Relaxed structures: Fm-3m Al(111) on Fm-3m YB12(111)

13 cells of Al(111) on 4 of YB12(111), with [13-4] along [10-1]; the film is strained by +4.4% and +4.4% in the plane and −3.2% along its normal. The learned potential PET-MAD placed the film on the substrate, for up to three pairs of terminations. DFT then relaxed up to 6 Å on each side of the interface, with the rest of the substrate held and the rest of the film rigid, and the same atoms of each slab alone.

The interface (Al78B144Y12), relaxed in r2SCAN+rVV10:
234
Lattice="10.5893 0 0 -5.2946 9.1706 0 0 0 38.4" pbc="T T F"
B 2.647 0.614 7.103
B 7.942 0.614 7.103
B 1.851 1.995 7.109
B 3.446 1.992 7.106
B 7.146 1.995 7.109
B 8.74 1.992 7.106
B 0 5.2 7.103
B 5.294 5.2 7.103
B -0.796 6.58 7.109
B 0.798 6.578 7.106
B 4.499 6.58 7.109
B 6.093 6.578 7.106
Y 5.29 0.004 7.618
Y 10.585 0.004 7.618
Y 2.643 4.589 7.618
Y 7.938 4.589 7.618
B -0.866 2.559 8.318
B 0.867 2.565 8.317
B 4.428 2.559 8.318
B 6.161 2.565 8.317
B -0.003 4.062 8.313
B 5.291 4.062 8.313
B -3.514 7.144 8.318
B 1.781 7.144 8.318
B -1.781 7.15 8.317
B 3.514 7.15 8.317
B -2.651 8.648 8.313
B 2.644 8.648 8.313
B 1.747 0.019 9.768
B 3.543 0.019 9.768
B 7.042 0.019 9.768
B 8.838 0.019 9.768
B 0.889 1.506 9.768
B 4.4 1.505 9.769
B 6.184 1.506 9.768
B 9.695 1.505 9.769
B 1.789 3.057 9.776
B 3.504 3.057 9.773
B 7.084 3.057 9.776
B 8.799 3.057 9.773
B -0.9 4.605 9.768
B 0.896 4.604 9.768
B 4.394 4.605 9.768
B 6.19 4.604 9.768
B -1.758 6.091 9.768
B 1.753 6.09 9.769
B 3.537 6.091 9.768
B 7.048 6.09 9.769
B -0.858 7.642 9.776
B 0.857 7.642 9.773
B 4.436 7.642 9.776
B 6.151 7.642 9.773
B 0 2.028 11.223
B 5.294 2.028 11.223
B -0.892 3.574 11.224
B 0.891 3.574 11.226
B 4.403 3.574 11.224
B 6.186 3.574 11.226
B -2.648 6.613 11.223
B 2.647 6.613 11.223
B -3.539 8.159 11.224
B -1.756 8.159 11.226
B 1.755 8.159 11.224
B 3.539 8.159 11.226
Y 2.647 1.528 11.911
Y 7.942 1.528 11.911
Y 0 6.114 11.911
Y 5.295 6.114 11.911
B 0 1.033 12.612
B 5.295 1.033 12.612
B -1.753 4.069 12.612
B 1.753 4.069 12.612
B 3.542 4.069 12.612
B 7.048 4.069 12.612
B -2.647 5.618 12.612
B 2.647 5.618 12.612
B -4.4 8.654 12.612
B -0.894 8.654 12.612
B 0.894 8.654 12.612
B 4.4 8.654 12.612
B 1.789 0 14.073
B 3.506 0 14.073
B 7.083 0 14.073
B 8.8 0 14.073
B -0.894 1.549 14.073
B 0.894 1.549 14.073
B 4.4 1.549 14.073
B 6.189 1.549 14.073
B -1.753 3.036 14.073
B 1.753 3.036 14.073
B 3.542 3.036 14.073
B 7.048 3.036 14.073
B -0.858 4.585 14.073
B 0.859 4.585 14.073
B 4.436 4.585 14.073
B 6.153 4.585 14.073
B -3.542 6.134 14.073
B -1.753 6.134 14.073
B 1.753 6.134 14.073
B 3.542 6.134 14.073
B -4.4 7.621 14.073
B -0.894 7.621 14.073
B 0.894 7.621 14.073
B 4.4 7.621 14.073
B 0.893 0.508 15.523
B 4.404 0.51 15.528
B 6.19 0.518 15.53
B 9.698 0.502 15.518
B 2.659 3.555 15.52
B 7.944 3.557 15.524
B -1.759 5.105 15.52
B 1.764 5.097 15.521
B 3.553 5.098 15.538
B 7.046 5.104 15.535
B 0.011 8.137 15.531
B 5.296 8.127 15.537
Y 0.001 3.058 16.205
Y 5.29 3.051 16.271
Y -2.644 7.645 16.273
Y 2.642 7.645 16.273
B 1.74 1.029 16.902
B 3.542 1.006 16.925
B 7.048 1.014 16.926
B 8.847 1.011 16.894
B 2.64 2.563 16.893
B 7.973 2.562 16.903
B -0.892 5.586 16.893
B 0.888 5.572 16.903
B 0.01 7.144 16.924
B 4.407 5.585 16.957
B 6.2 5.602 16.954
B 5.291 7.147 16.952
B 1.745 0.011 18.415
B 7.052 0.004 18.428
B 8.822 0.019 18.423
B 0.865 1.514 18.417
B 4.41 1.523 18.425
B 6.169 1.535 18.427
B 9.699 1.528 18.388
B 1.768 3.048 18.39
B 3.51 3.044 18.424
B -1.772 3.081 18.418
B 7.073 3.064 18.413
B -0.881 4.596 18.389
B 0.903 4.576 18.419
B 6.2 4.562 18.409
B -1.747 6.104 18.424
B 1.762 6.098 18.413
B 3.496 6.107 18.411
B -0.88 7.641 18.417
B 0.887 7.648 18.44
B -4.41 7.673 18.414
B 4.398 7.665 18.449
B -1.77 9.16 18.43
B 4.394 4.559 18.456
B -3.502 6.112 18.452
Al 10.51 0.081 19.911
Al 2.555 1.5 19.94
Al 7.98 1.619 19.94
Al 2.613 4.475 19.911
Al -2.533 4.612 19.909
Al 0.072 6.036 19.942
Al -0.004 3.058 19.962
Al 5.215 1.654 20.439
Al 5.433 4.51 20.438
Al 3.839 6.805 20.446
Al -3.952 7.036 20.441
Al -1.361 8.263 20.437
Al 1.504 8.42 20.447
Al 9.439 1.852 22.328
Al 1.626 2.647 22.327
Al -0.432 4.665 22.323
Al 7.329 3.961 22.424
Al 2.411 5.439 22.431
Al -4.456 8.938 22.427
Al 3.636 0.592 22.528
Al 6.661 1.143 22.527
Al 4.424 3.283 22.505
Al -2.389 6.78 22.499
Al 0.325 7.419 22.524
Al 3.292 8.297 22.509
Al 5.296 6.117 22.585
Al 5.294 0.015 24.692
Al 8.145 0.721 24.692
Al 0.407 1.426 24.692
Al 3.258 2.132 24.692
Al 6.109 2.837 24.692
Al -1.629 3.542 24.692
Al 1.222 4.248 24.692
Al 4.073 4.953 24.692
Al 6.924 5.659 24.692
Al -0.815 6.364 24.692
Al 2.036 7.07 24.692
Al 4.887 7.775 24.692
Al -2.851 8.48 24.692
Al 9.775 0.25 26.914
Al 2.036 0.956 26.914
Al 4.887 1.661 26.914
Al 7.738 2.367 26.914
Al 0 3.072 26.914
Al 2.851 3.778 26.914
Al 5.702 4.483 26.914
Al -2.037 5.189 26.914
Al 0.814 5.894 26.914
Al 3.665 6.599 26.914
Al -4.073 7.305 26.914
Al -1.222 8.01 26.914
Al 1.629 8.716 26.914
Al 3.668 0.483 29.127
Al 6.519 1.188 29.127
Al 9.37 1.894 29.127
Al 1.631 2.599 29.127
Al 4.482 3.304 29.127
Al 7.333 4.01 29.127
Al -0.405 4.715 29.127
Al 2.446 5.421 29.127
Al 5.297 6.126 29.127
Al -2.441 6.832 29.127
Al 0.41 7.537 29.127
Al 3.261 8.243 29.127
Al -4.478 8.948 29.127
Al 5.295 0.007 31.383
Al 8.146 0.713 31.383
Al 0.407 1.418 31.383
Al 3.258 2.123 31.383
Al 6.109 2.829 31.383
Al -1.629 3.534 31.383
Al 1.222 4.24 31.383
Al 4.073 4.945 31.383
Al 6.924 5.651 31.383
Al -0.814 6.356 31.383
Al 2.037 7.061 31.383
Al 4.888 7.767 31.383
Al -2.851 8.472 31.383

The strained slab of Fm-3m Al(111) alone (Al78), relaxed in r2SCAN+rVV10:
78
Lattice="10.5893 0 0 -5.2946 9.1706 0 0 0 25.6" pbc="T T F"
Al 9.789 0.225 7.183
Al 2.05 0.93 7.183
Al 4.901 1.636 7.183
Al 7.752 2.341 7.183
Al 0.014 3.046 7.183
Al 2.865 3.752 7.183
Al 5.716 4.457 7.183
Al -2.022 5.163 7.183
Al 0.829 5.868 7.183
Al 3.68 6.574 7.183
Al -4.059 7.279 7.183
Al -1.208 7.984 7.183
Al 1.643 8.69 7.183
Al 3.683 0.461 9.473
Al 6.534 1.166 9.473
Al 9.385 1.871 9.473
Al 1.647 2.577 9.473
Al 4.498 3.282 9.473
Al 7.349 3.988 9.473
Al -0.39 4.693 9.473
Al 2.461 5.399 9.473
Al 5.312 6.104 9.473
Al -2.426 6.809 9.473
Al 0.425 7.515 9.473
Al 3.276 8.22 9.473
Al -4.462 8.926 9.473
Al 5.3 0.001 11.689
Al 8.151 0.706 11.689
Al 0.413 1.412 11.689
Al 3.264 2.117 11.689
Al 6.115 2.823 11.689
Al -1.624 3.528 11.689
Al 1.227 4.233 11.689
Al 4.078 4.939 11.689
Al 6.929 5.644 11.689
Al -0.809 6.35 11.689
Al 2.042 7.055 11.689
Al 4.893 7.761 11.689
Al -2.846 8.466 11.689
Al 9.78 0.236 13.911
Al 2.042 0.942 13.911
Al 4.893 1.647 13.911
Al 7.744 2.352 13.911
Al 0.005 3.058 13.911
Al 2.856 3.763 13.911
Al 5.707 4.469 13.911
Al -2.031 5.174 13.911
Al 0.82 5.88 13.911
Al 3.671 6.585 13.911
Al -4.067 7.29 13.911
Al -1.217 7.996 13.911
Al 1.634 8.701 13.911
Al 3.673 0.468 16.125
Al 6.524 1.174 16.125
Al 9.375 1.879 16.125
Al 1.637 2.585 16.125
Al 4.488 3.29 16.125
Al 7.339 3.996 16.125
Al -0.399 4.701 16.125
Al 2.451 5.406 16.125
Al 5.302 6.112 16.125
Al -2.436 6.817 16.125
Al 0.415 7.523 16.125
Al 3.266 8.228 16.125
Al -4.472 8.934 16.125
Al 8.151 0.698 18.381
Al 0.413 1.404 18.381
Al 3.264 2.109 18.381
Al 6.115 2.814 18.381
Al -1.623 3.52 18.381
Al 1.228 4.225 18.381
Al 4.079 4.931 18.381
Al 6.929 5.636 18.381
Al -0.809 6.342 18.381
Al 2.042 7.047 18.381
Al 4.893 7.752 18.381
Al -2.845 8.458 18.381
Al 0.006 9.163 18.381

The interface (Al78B144Y12), relaxed in r2SCAN+rVV10:
234
Lattice="10.5893 0 0 -5.2946 9.1706 0 0 0 38.4" pbc="T T F"
B 0.626 1.36 6.893
B 5.921 1.36 6.893
B -1.157 4.444 6.893
B 4.138 4.444 6.893
B -2.021 5.945 6.893
B 3.274 5.945 6.893
B -3.804 9.03 6.893
B 1.49 9.03 6.893
B 4.185 1.399 7.117
B 9.479 1.399 7.117
B 3.322 2.916 7.128
B 8.616 2.916 7.128
B 1.537 5.984 7.117
B 6.832 5.984 7.117
B 0.674 7.501 7.128
B 5.969 7.501 7.128
B 1.514 2.82 7.187
B 6.808 2.82 7.187
B 0.552 4.482 7.18
B 5.847 4.482 7.18
B -1.134 7.405 7.187
B 4.161 7.405 7.187
B -2.095 9.068 7.18
B 3.2 9.068 7.18
B 0.048 2.038 8.501
B 5.343 2.038 8.501
B -0.855 3.621 8.505
B 4.44 3.621 8.505
B -2.599 6.624 8.501
B 2.695 6.624 8.501
B -3.502 8.206 8.505
B 1.793 8.206 8.505
B 0.886 3.568 8.621
B 6.181 3.568 8.621
B -1.761 8.153 8.621
B 3.534 8.153 8.621
Y 2.624 1.516 9.271
Y 7.918 1.516 9.271
Y -0.024 6.101 9.271
Y 5.271 6.101 9.271
B 0.009 1.037 9.921
B 5.304 1.037 9.921
B -1.744 4.088 9.923
B 3.551 4.088 9.923
B -2.638 5.622 9.921
B 2.656 5.622 9.921
B -4.391 8.673 9.923
B 0.903 8.673 9.923
B 1.773 4.08 9.964
B 7.068 4.08 9.964
B -0.874 8.665 9.964
B 4.421 8.665 9.964
B 1.789 0 11.392
B 3.506 0 11.392
B 7.083 0 11.392
B 8.8 0 11.392
B -0.894 1.549 11.392
B 0.894 1.549 11.392
B 4.4 1.549 11.392
B 6.189 1.549 11.392
B -1.753 3.036 11.392
B 1.753 3.036 11.392
B 3.542 3.036 11.392
B 7.048 3.036 11.392
B -0.858 4.585 11.392
B 0.859 4.585 11.392
B 4.436 4.585 11.392
B 6.153 4.585 11.392
B -3.542 6.134 11.392
B -1.753 6.134 11.392
B 1.753 6.134 11.392
B 3.542 6.134 11.392
B -4.4 7.621 11.392
B -0.894 7.621 11.392
B 0.894 7.621 11.392
B 4.4 7.621 11.392
B 0.894 0.516 12.853
B 4.4 0.516 12.853
B 6.189 0.516 12.853
B 9.695 0.516 12.853
B 2.647 3.553 12.853
B 7.942 3.553 12.853
B -1.753 5.102 12.853
B 1.753 5.102 12.853
B 3.542 5.102 12.853
B 7.048 5.102 12.853
B 0 8.138 12.853
B 5.295 8.138 12.853
Y 0 3.057 13.554
Y 5.295 3.057 13.554
Y -2.647 7.642 13.554
Y 2.647 7.642 13.554
B 7.037 1.02 14.246
B 8.831 1.023 14.24
B 7.938 2.567 14.24
B -0.897 5.594 14.243
B 0.891 5.59 14.248
B 4.409 5.596 14.238
B 6.193 5.603 14.243
B -0.007 7.145 14.237
B 5.304 7.154 14.244
B 1.751 1.012 14.264
B 3.541 1.015 14.266
B 2.644 2.567 14.26
B -0.864 1.531 15.704
B 0.848 1.536 15.711
B 4.431 1.534 15.74
B 6.149 1.531 15.715
B -1.76 3.074 15.706
B 1.757 3.076 15.737
B 3.544 3.087 15.721
B 7.041 3.084 15.694
B -0.895 4.566 15.708
B 0.9 4.566 15.73
B 4.399 4.579 15.713
B 6.185 4.571 15.7
B -3.501 6.12 15.701
B -1.785 6.12 15.694
B 1.798 6.119 15.689
B 3.515 6.124 15.677
B -4.405 7.67 15.73
B -0.89 7.663 15.7
B 0.888 7.654 15.695
B 4.396 7.674 15.684
B -1.749 9.146 15.724
B 1.751 9.148 15.696
B 3.535 9.162 15.692
B -3.539 9.164 15.751
B 7.929 0.516 17.147
B 0.892 6.599 17.149
B 4.436 6.631 17.133
B 2.702 0.482 17.219
B 1.729 1.998 17.207
B 8.828 2.022 17.164
B 3.532 2.085 17.214
B 7.04 2.07 17.172
B -0.01 5.052 17.182
B 5.297 5.101 17.164
B -0.865 6.625 17.157
B 6.226 6.627 17.18
Y 5.351 0.016 17.768
Y 2.614 4.641 17.77
Y 7.937 4.59 17.754
Y 5.264 9.12 17.768
B 3.512 7.151 18.442
B 1.798 7.131 18.47
B 2.648 8.626 18.463
B -0.95 2.475 18.596
B 0.818 2.481 18.639
B 4.406 2.636 18.64
B 6.196 2.638 18.589
B -0.077 4.029 18.591
B 5.284 4.172 18.598
B -3.448 7.069 18.597
B -1.659 7.091 18.594
B -2.554 8.616 18.65
Al 2.656 1.526 19.843
Al 7.951 2.648 20.153
Al -0.988 5.543 20.155
Al 6.266 5.546 20.158
Al -0.272 1.211 20.43
Al 3.842 4.236 20.43
Al 4.22 7.619 20.449
Al -0.911 8.311 20.432
Al 1.849 9.008 20.448
Al 5.351 1.803 20.47
Al 1.06 3.725 20.474
Al 1.821 6.273 20.462
Al -3.762 8.217 20.478
Al 7.931 4.579 22.373
Al 7.114 1.717 22.636
Al -0.621 2.583 22.64
Al 5.169 3.8 22.643
Al 0.196 5.324 22.638
Al 5.847 6.709 22.64
Al -1.945 7.346 22.633
Al 1.363 0.463 22.708
Al 4.173 0.965 22.692
Al 2.343 3.128 22.698
Al 3.131 5.994 22.72
Al 0.931 8.043 22.715
Al 3.794 8.88 22.72
Al 5.871 0.591 24.891
Al 8.722 1.296 24.891
Al 0.983 2.002 24.891
Al 3.834 2.707 24.891
Al 6.685 3.412 24.891
Al -1.053 4.118 24.891
Al 1.798 4.823 24.891
Al 4.649 5.529 24.891
Al -3.089 6.234 24.891
Al -0.238 6.94 24.891
Al 2.613 7.645 24.891
Al 5.464 8.351 24.891
Al -2.275 9.056 24.891
Al 7.5 0.12 27.113
Al -0.238 0.826 27.113
Al 2.613 1.531 27.113
Al 5.463 2.237 27.113
Al 8.315 2.942 27.113
Al 0.576 3.648 27.113
Al 3.427 4.353 27.113
Al 6.278 5.058 27.113
Al -1.46 5.764 27.113
Al 1.391 6.469 27.113
Al 4.242 7.175 27.113
Al -3.497 7.88 27.113
Al -0.646 8.586 27.113
Al 1.393 0.353 29.327
Al 4.244 1.058 29.327
Al 7.095 1.764 29.327
Al -0.643 2.469 29.327
Al 2.208 3.174 29.327
Al 5.059 3.88 29.327
Al 7.91 4.585 29.327
Al 0.171 5.291 29.327
Al 3.022 5.996 29.327
Al 5.873 6.702 29.327
Al -1.865 7.407 29.327
Al 0.986 8.113 29.327
Al 3.837 8.818 29.327
Al 5.871 0.583 31.583
Al 8.722 1.288 31.583
Al 0.984 1.993 31.583
Al 3.835 2.699 31.583
Al 6.686 3.404 31.583
Al -1.053 4.11 31.583
Al 1.798 4.815 31.583
Al 4.649 5.521 31.583
Al -3.089 6.226 31.583
Al -0.238 6.931 31.583
Al 2.613 7.637 31.583
Al 5.464 8.342 31.583
Al -2.274 9.048 31.583
